Relaxed structures: P42/mnm IrO2(100) on P6/mmm HfB2(10-11)

2 cells of IrO2(100) on 2 of HfB2(10-11), with [001] along [1-210]; the film is strained by −0.8% and −1.4% in the plane and +1.7% along its normal. The learned potential PET-MAD placed the film on the substrate, for up to three pairs of terminations. DFT then relaxed up to 6 Å on each side of the interface, with the rest of the substrate held and the rest of the film rigid, and the same atoms of each slab alone.

The interface (24 B, 12 Hf, 12 Ir and 24 O atoms), relaxed in r2SCAN+rVV10:
72
Lattice="3.1328 0 0 0 8.8179 0 0 0 40.32" pbc="T T F"
B 0.002 2.275 7.298
B 1.568 6.684 7.298
Hf 1.567 0.425 7.555
Hf 0.001 4.834 7.555
B 1.568 2.902 7.778
B 0.002 7.311 7.778
B 1.566 4.045 9.308
B 0 8.454 9.308
Hf 3.132 2.128 9.694
Hf 1.566 6.537 9.694
B 1.566 0.213 9.993
B 3.132 4.622 9.993
B 1.567 1.327 11.443
B 0 5.736 11.443
Hf 1.566 3.816 11.794
Hf 0 8.225 11.794
B 0 1.883 12.143
B 1.566 6.292 12.143
B 0 2.996 13.569
B 1.566 7.405 13.569
Hf 1.571 1.075 13.923
Hf 3.128 5.483 13.923
B 1.568 3.563 14.281
B 3.131 7.971 14.281
B 0.005 0.283 15.708
B 1.56 4.692 15.708
Hf 0.019 2.766 16.086
Hf 1.547 7.175 16.086
B 1.584 0.845 16.424
B 3.114 5.254 16.424
B 1.621 1.97 17.854
B 3.077 6.378 17.855
Hf 3.106 0.049 18.25
Hf 1.593 4.457 18.25
B 0.124 2.499 18.567
B 1.44 6.908 18.567
O 2.581 0.119 20.156
O 2.111 4.529 20.157
Ir 0.534 3.351 20.599
Ir 1.026 7.76 20.6
O 2.132 2.374 21.362
O 2.56 6.783 21.363
O 0.779 0.221 22.255
O 0.78 4.629 22.256
Ir 2.307 1.221 22.931
Ir 2.385 5.63 22.932
O 0.747 2.156 23.735
O 0.812 6.565 23.736
O 2.336 4.366 24.413
O 2.356 8.775 24.413
Ir 0.774 3.45 25.208
Ir 0.785 7.859 25.207
O 2.346 2.554 26.035
O 2.346 6.963 26.035
O 0.781 0.351 26.657
O 0.781 4.76 26.657
Ir 2.347 1.25 27.483
Ir 2.347 5.659 27.483
O 0.779 2.14 28.329
O 0.779 6.549 28.329
O 2.345 4.343 28.93
O 2.345 8.752 28.93
Ir 0.779 3.448 29.776
Ir 0.779 7.857 29.776
O 2.345 2.53 30.595
O 2.345 6.939 30.595
O 0.775 0.343 31.217
O 0.775 4.752 31.217
Ir 2.342 1.282 32.055
Ir 2.342 5.691 32.055
O 0.776 1.832 33.057
O 0.776 6.241 33.057

The strained slab of P42/mnm IrO2(100) alone (12 Ir and 24 O atoms), relaxed in r2SCAN+rVV10:
36
Lattice="3.1328 0 0 0 8.8179 0 0 0 26.88" pbc="T T F"
O 2.341 4.264 6.843
O 2.342 8.674 6.843
Ir 0.775 3.553 7.748
Ir 0.776 7.962 7.747
O 2.342 2.595 8.551
O 2.343 7.004 8.551
O 0.776 0.35 9.256
O 0.775 4.759 9.256
Ir 2.343 1.319 10.016
Ir 2.341 5.728 10.016
O 0.776 2.216 10.852
O 0.775 6.625 10.853
O 2.342 0.003 11.477
O 2.343 4.412 11.477
Ir 0.776 3.521 12.306
Ir 0.776 7.93 12.306
O 2.342 2.626 13.131
O 2.342 7.035 13.131
O 0.777 0.423 13.753
O 0.777 4.832 13.753
Ir 2.343 1.322 14.579
Ir 2.343 5.731 14.579
O 0.776 2.212 15.424
O 0.776 6.621 15.424
O 2.341 0.006 16.026
O 2.341 4.415 16.026
Ir 0.775 3.52 16.871
Ir 0.775 7.929 16.871
O 2.341 2.602 17.69
O 2.341 7.011 17.69
O 0.771 0.415 18.312
O 0.771 4.824 18.312
Ir 2.338 1.354 19.15
Ir 2.338 5.763 19.15
O 0.772 1.904 20.152
O 0.772 6.313 20.152
